Relaxed structures: NaAgCdSe2

Superlattices of NaAgCdSe2 and NaAgCdS2 were built with (0001) interfaces. Each has n planes of Se and then n of S, and n was varied. Indices refer to the conventional cell of the ordered crystal (P3m1). Each stands free: its atoms and lattice relaxed, so the two kinds of layer share one in-plane lattice. The two pure crystals are given unstrained, in the same structure.

NaAgCdSe2 (P3m1), relaxed in WC (GPAW):
{"group": "P3m1", "cell": {"a": 4.332, "c": 7.232}, "sites": [["Ag", "1b", "1/3", "2/3", 0.3301], ["Cd", "1c", "2/3", "1/3", 0.5841], ["Na", "1a", 0, 0, 0.9952], ["Se", "1b", "1/3", "2/3", 0.7319], ["Se", "1c", "2/3", "1/3", 0.2146]]}

NaAgCdSe2 (P3m1), relaxed in TPSS (VASP):
{"group": "P3m1", "cell": {"a": 4.396, "c": 7.338}, "sites": [["Ag", "1b", "1/3", "2/3", 0.3343], ["Cd", "1c", "2/3", "1/3", 0.5807], ["Na", "1a", 0, 0, 0.9982], ["Se", "1b", "1/3", "2/3", 0.7307], ["Se", "1c", "2/3", "1/3", 0.212]]}

NaAgCdSe2 (P3m1), relaxed in r2SCAN-L (VASP):
{"group": "P3m1", "cell": {"a": 4.395, "c": 7.221}, "sites": [["Ag", "1b", "1/3", "2/3", 0.3285], ["Cd", "1c", "2/3", "1/3", 0.5868], ["Na", "1a", 0, 0, 0.989], ["Se", "1b", "1/3", "2/3", 0.7394], ["Se", "1c", "2/3", "1/3", 0.2122]]}

NaAgCdSe2 (P3m1), relaxed in HSE06 (VASP):
{"group": "P3m1", "cell": {"a": 4.41, "c": 7.299}, "sites": [["Ag", "1b", "1/3", "2/3", 0.3155], ["Cd", "1c", "2/3", "1/3", 0.59], ["Na", "1a", 0, 0, 0.9996], ["Se", "1b", "1/3", "2/3", 0.7295], ["Se", "1c", "2/3", "1/3", 0.2213]]}

NaAgCdSe2 (P3m1), relaxed in AM05 (SIESTA):
{"group": "P3m1", "cell": {"a": 4.338, "c": 7.19}, "sites": [["Ag", "1b", "1/3", "2/3", 0.3365], ["Cd", "1c", "2/3", "1/3", 0.5807], ["Na", "1a", 0, 0, 0.9967], ["Se", "1b", "1/3", "2/3", 0.7331], ["Se", "1c", "2/3", "1/3", 0.209]]}

NaAgCdSeS (P3m1), 1 + 1 superlattice, relaxed in PBEsol (VASP):
{"group": "P3m1", "cell": {"a": 4.255, "c": 7.093}, "sites": [["Ag", "1b", "1/3", "2/3", 0.3357], ["Cd", "1c", "2/3", "1/3", 0.593], ["Na", "1a", 0, 0, 0.9846], ["S", "1b", "1/3", "2/3", 0.7294], ["Se", "1c", "2/3", "1/3", 0.2132]]}

NaAgCdSeS (P3m1), 1 + 1 superlattice, relaxed in WC (GPAW):
{"group": "P3m1", "cell": {"a": 4.256, "c": 7.105}, "sites": [["Ag", "1b", "1/3", "2/3", 0.3369], ["Cd", "1c", "2/3", "1/3", 0.5925], ["Na", "1a", 0, 0, 0.9843], ["S", "1b", "1/3", "2/3", 0.7289], ["Se", "1c", "2/3", "1/3", 0.2132]]}

NaAgCdSeS (P3m1), 1 + 1 superlattice, relaxed in TPSS (VASP):
{"group": "P3m1", "cell": {"a": 4.317, "c": 7.213}, "sites": [["Ag", "1b", "1/3", "2/3", 0.34], ["Cd", "1c", "2/3", "1/3", 0.5895], ["Na", "1a", 0, 0, 0.9865], ["S", "1b", "1/3", "2/3", 0.7284], ["Se", "1c", "2/3", "1/3", 0.2115]]}

NaAgCdSeS (P3m1), 1 + 1 superlattice, relaxed in r2SCAN-L (VASP):
{"group": "P3m1", "cell": {"a": 4.318, "c": 7.063}, "sites": [["Ag", "1b", "1/3", "2/3", 0.3335], ["Cd", "1c", "2/3", "1/3", 0.5957], ["Na", "1a", 0, 0, 0.984], ["S", "1b", "1/3", "2/3", 0.7343], ["Se", "1c", "2/3", "1/3", 0.2084]]}

NaAgCdSeS (P3m1), 1 + 1 superlattice, relaxed in HSE06 (VASP):
{"group": "P3m1", "cell": {"a": 4.332, "c": 7.158}, "sites": [["Ag", "1b", "1/3", "2/3", 0.3233], ["Cd", "1c", "2/3", "1/3", 0.5969], ["Na", "1a", 0, 0, 0.9907], ["S", "1b", "1/3", "2/3", 0.7263], ["Se", "1c", "2/3", "1/3", 0.2188]]}

NaAgCdSeS (P3m1), 1 + 1 superlattice, relaxed in AM05 (SIESTA):
{"group": "P3m1", "cell": {"a": 4.263, "c": 7.071}, "sites": [["Ag", "1b", "1/3", "2/3", 0.3448], ["Cd", "1c", "2/3", "1/3", 0.5896], ["Na", "1a", 0, 0, 0.985], ["S", "1b", "1/3", "2/3", 0.7291], ["Se", "1c", "2/3", "1/3", 0.2074]]}

NaAgCdSeS (P3m1), 2 + 2 superlattice, relaxed in r2SCAN (VASP):
{"group": "P3m1", "cell": {"a": 4.303, "c": 14.265}, "sites": [["Ag", "1b", "1/3", "2/3", 0.1706], ["Ag", "1b", "1/3", "2/3", 0.6439], ["Cd", "1c", "2/3", "1/3", 0.3024], ["Cd", "1c", "2/3", "1/3", 0.7881], ["Na", "1a", 0, 0, 0.4976], ["Na", "1a", 0, 0, 0.9984], ["S", "1b", "1/3", "2/3", 0.371], ["S", "1c", "2/3", "1/3", 0.6072], ["Se", "1b", "1/3", "2/3", 0.8643], ["Se", "1c", "2/3", "1/3", 0.1124]]}

NaAgCdSeS (P3m1), 2 + 2 superlattice, relaxed in PBEsol (VASP):
{"group": "P3m1", "cell": {"a": 4.252, "c": 14.236}, "sites": [["Ag", "1b", "1/3", "2/3", 0.1732], ["Ag", "1b", "1/3", "2/3", 0.647], ["Cd", "1c", "2/3", "1/3", 0.3018], ["Cd", "1c", "2/3", "1/3", 0.7865], ["Na", "1a", 0, 0, 0.4968], ["Na", "1a", 0, 0, 0.9976], ["S", "1b", "1/3", "2/3", 0.3699], ["S", "1c", "2/3", "1/3", 0.6069], ["Se", "1b", "1/3", "2/3", 0.8635], ["Se", "1c", "2/3", "1/3", 0.1126]]}

NaAgCdSeS (P3m1), 2 + 2 superlattice, relaxed in r2SCAN-L (VASP):
{"group": "P3m1", "cell": {"a": 4.319, "c": 14.144}, "sites": [["Ag", "1b", "1/3", "2/3", 0.1725], ["Ag", "1b", "1/3", "2/3", 0.6459], ["Cd", "1c", "2/3", "1/3", 0.303], ["Cd", "1c", "2/3", "1/3", 0.7871], ["Na", "1a", 0, 0, 0.4978], ["Na", "1a", 0, 0, 0.9981], ["S", "1b", "1/3", "2/3", 0.3727], ["S", "1c", "2/3", "1/3", 0.6039], ["Se", "1b", "1/3", "2/3", 0.865], ["Se", "1c", "2/3", "1/3", 0.11]]}

NaAgCdSeS (P3m1), 2 + 2 superlattice, relaxed in HSE06 (VASP):
{"group": "P3m1", "cell": {"a": 4.327, "c": 14.369}, "sites": [["Ag", "1b", "1/3", "2/3", 0.166], ["Ag", "1b", "1/3", "2/3", 0.6418], ["Cd", "1c", "2/3", "1/3", 0.3036], ["Cd", "1c", "2/3", "1/3", 0.7897], ["Na", "1a", 0, 0, 0.4981], ["Na", "1a", 0, 0, 0.9994], ["S", "1b", "1/3", "2/3", 0.3686], ["S", "1c", "2/3", "1/3", 0.6103], ["Se", "1b", "1/3", "2/3", 0.8628], ["Se", "1c", "2/3", "1/3", 0.1155]]}

NaAgCdSeS (P3m1), 2 + 2 superlattice, relaxed in AM05 (SIESTA):
{"group": "P3m1", "cell": {"a": 4.262, "c": 14.181}, "sites": [["Ag", "1b", "1/3", "2/3", 0.1779], ["Ag", "1b", "1/3", "2/3", 0.6516], ["Cd", "1c", "2/3", "1/3", 0.3004], ["Cd", "1c", "2/3", "1/3", 0.7838], ["Na", "1a", 0, 0, 0.4981], ["Na", "1a", 0, 0, 0.9981], ["S", "1b", "1/3", "2/3", 0.3699], ["S", "1c", "2/3", "1/3", 0.6037], ["Se", "1b", "1/3", "2/3", 0.8625], ["Se", "1c", "2/3", "1/3", 0.11]]}

NaAgCdSeS (P3m1), 3 + 3 superlattice, relaxed in r2SCAN (VASP):
{"group": "P3m1", "cell": {"a": 4.302, "c": 21.387}, "sites": [["Ag", "1b", "1/3", "2/3", 0.1163], ["Ag", "1b", "1/3", "2/3", 0.4303], ["Ag", "1b", "1/3", "2/3", 0.7734], ["Cd", "1c", "2/3", "1/3", 0.2041], ["Cd", "1c", "2/3", "1/3", 0.5286], ["Cd", "1c", "2/3", "1/3", 0.8592], ["Na", "1a", 0, 0, 0.0014], ["Na", "1a", 0, 0, 0.3346], ["Na", "1a", 0, 0, 0.6569], ["S", "1b", "1/3", "2/3", 0.2497], ["S", "1b", "1/3", "2/3", 0.5716], ["S", "1c", "2/3", "1/3", 0.4078], ["Se", "1b", "1/3", "2/3", 0.9122], ["Se", "1c", "2/3", "1/3", 0.0772], ["Se", "1c", "2/3", "1/3", 0.7326]]}

NaAgCdSeS (P3m1), 3 + 3 superlattice, relaxed in PBEsol (VASP):
{"group": "P3m1", "cell": {"a": 4.252, "c": 21.343}, "sites": [["Ag", "1b", "1/3", "2/3", 0.118], ["Ag", "1b", "1/3", "2/3", 0.4313], ["Ag", "1b", "1/3", "2/3", 0.7749], ["Cd", "1c", "2/3", "1/3", 0.2035], ["Cd", "1c", "2/3", "1/3", 0.5279], ["Cd", "1c", "2/3", "1/3", 0.8591], ["Na", "1a", 0, 0, 0.001], ["Na", "1a", 0, 0, 0.3336], ["Na", "1a", 0, 0, 0.6561], ["S", "1b", "1/3", "2/3", 0.2489], ["S", "1b", "1/3", "2/3", 0.5712], ["S", "1c", "2/3", "1/3", 0.4079], ["Se", "1b", "1/3", "2/3", 0.912], ["Se", "1c", "2/3", "1/3", 0.0773], ["Se", "1c", "2/3", "1/3", 0.7332]]}

NaAgCdSeS (P3m1), 3 + 3 superlattice, relaxed in r2SCAN-L (VASP):
{"group": "P3m1", "cell": {"a": 4.323, "c": 21.286}, "sites": [["Ag", "1b", "1/3", "2/3", 0.1161], ["Ag", "1b", "1/3", "2/3", 0.4315], ["Ag", "1b", "1/3", "2/3", 0.7739], ["Cd", "1c", "2/3", "1/3", 0.2041], ["Cd", "1c", "2/3", "1/3", 0.5292], ["Cd", "1c", "2/3", "1/3", 0.859], ["Na", "1a", 0, 0, 0.0009], ["Na", "1a", 0, 0, 0.335], ["Na", "1a", 0, 0, 0.657], ["S", "1b", "1/3", "2/3", 0.2501], ["S", "1b", "1/3", "2/3", 0.5726], ["S", "1c", "2/3", "1/3", 0.4072], ["Se", "1b", "1/3", "2/3", 0.9128], ["Se", "1c", "2/3", "1/3", 0.0757], ["Se", "1c", "2/3", "1/3", 0.731]]}

NaAgCdSeS (P3m1), 3 + 3 superlattice, relaxed in HSE06 (VASP):
{"group": "P3m1", "cell": {"a": 4.326, "c": 21.547}, "sites": [["Ag", "1b", "1/3", "2/3", 0.113], ["Ag", "1b", "1/3", "2/3", 0.4293], ["Ag", "1b", "1/3", "2/3", 0.7711], ["Cd", "1c", "2/3", "1/3", 0.2045], ["Cd", "1c", "2/3", "1/3", 0.5295], ["Cd", "1c", "2/3", "1/3", 0.8605], ["Na", "1a", 0, 0, 0.0018], ["Na", "1a", 0, 0, 0.3348], ["Na", "1a", 0, 0, 0.6584], ["S", "1b", "1/3", "2/3", 0.2478], ["S", "1b", "1/3", "2/3", 0.5707], ["S", "1c", "2/3", "1/3", 0.4096], ["Se", "1b", "1/3", "2/3", 0.9109], ["Se", "1c", "2/3", "1/3", 0.0789], ["Se", "1c", "2/3", "1/3", 0.735]]}

NaAgCdSeS (P3m1), 3 + 3 superlattice, relaxed in AM05 (SIESTA):
{"group": "P3m1", "cell": {"a": 4.262, "c": 21.261}, "sites": [["Ag", "1b", "1/3", "2/3", 0.1209], ["Ag", "1b", "1/3", "2/3", 0.4367], ["Ag", "1b", "1/3", "2/3", 0.7767], ["Cd", "1c", "2/3", "1/3", 0.2027], ["Cd", "1c", "2/3", "1/3", 0.5261], ["Cd", "1c", "2/3", "1/3", 0.8575], ["Na", "1a", 0, 0, 0.0013], ["Na", "1a", 0, 0, 0.3348], ["Na", "1a", 0, 0, 0.6562], ["S", "1b", "1/3", "2/3", 0.2489], ["S", "1b", "1/3", "2/3", 0.5706], ["S", "1c", "2/3", "1/3", 0.4055], ["Se", "1b", "1/3", "2/3", 0.9114], ["Se", "1c", "2/3", "1/3", 0.0755], ["Se", "1c", "2/3", "1/3", 0.7309]]}

NaAgCdS2 (P3m1), relaxed in PBEsol (VASP):
{"group": "P3m1", "cell": {"a": 4.18, "c": 7.005}, "sites": [["Ag", "1b", "1/3", "2/3", 0.3045], ["Cd", "1c", "2/3", "1/3", 0.5949], ["Na", "1a", 0, 0, 0.9934], ["S", "1b", "1/3", "2/3", 0.7352], ["S", "1c", "2/3", "1/3", 0.2279]]}

NaAgCdS2 (P3m1), relaxed in WC (GPAW):
{"group": "P3m1", "cell": {"a": 4.184, "c": 7.011}, "sites": [["Ag", "1b", "1/3", "2/3", 0.3056], ["Cd", "1c", "2/3", "1/3", 0.5948], ["Na", "1a", 0, 0, 0.9935], ["S", "1b", "1/3", "2/3", 0.734], ["S", "1c", "2/3", "1/3", 0.228]]}

NaAgCdS2 (P3m1), relaxed in TPSS (VASP):
{"group": "P3m1", "cell": {"a": 4.245, "c": 7.087}, "sites": [["Ag", "1b", "1/3", "2/3", 0.3177], ["Cd", "1c", "2/3", "1/3", 0.5889], ["Na", "1a", 0, 0, 0.9975], ["S", "1b", "1/3", "2/3", 0.7314], ["S", "1c", "2/3", "1/3", 0.2203]]}

NaAgCdS2 (P3m1), relaxed in r2SCAN-L (VASP):
{"group": "P3m1", "cell": {"a": 4.238, "c": 6.997}, "sites": [["Ag", "1b", "1/3", "2/3", 0.3066], ["Cd", "1c", "2/3", "1/3", 0.5938], ["Na", "1a", 0, 0, 0.9996], ["S", "1b", "1/3", "2/3", 0.736], ["S", "1c", "2/3", "1/3", 0.2199]]}

NaAgCdS2 (P3m1), relaxed in HSE06 (VASP):
{"group": "P3m1", "cell": {"a": 4.25, "c": 7.074}, "sites": [["Ag", "1b", "1/3", "2/3", 0.2922], ["Cd", "1c", "2/3", "1/3", 0.5995], ["Na", "1a", 0, 0, 0.9949], ["S", "1b", "1/3", "2/3", 0.7346], ["S", "1c", "2/3", "1/3", 0.2346]]}

NaAgCdS2 (P3m1), relaxed in AM05 (SIESTA):
{"group": "P3m1", "cell": {"a": 4.19, "c": 6.974}, "sites": [["Ag", "1b", "1/3", "2/3", 0.32], ["Cd", "1c", "2/3", "1/3", 0.5885], ["Na", "1a", 0, 0, 0.9972], ["S", "1b", "1/3", "2/3", 0.7315], ["S", "1c", "2/3", "1/3", 0.2187]]}
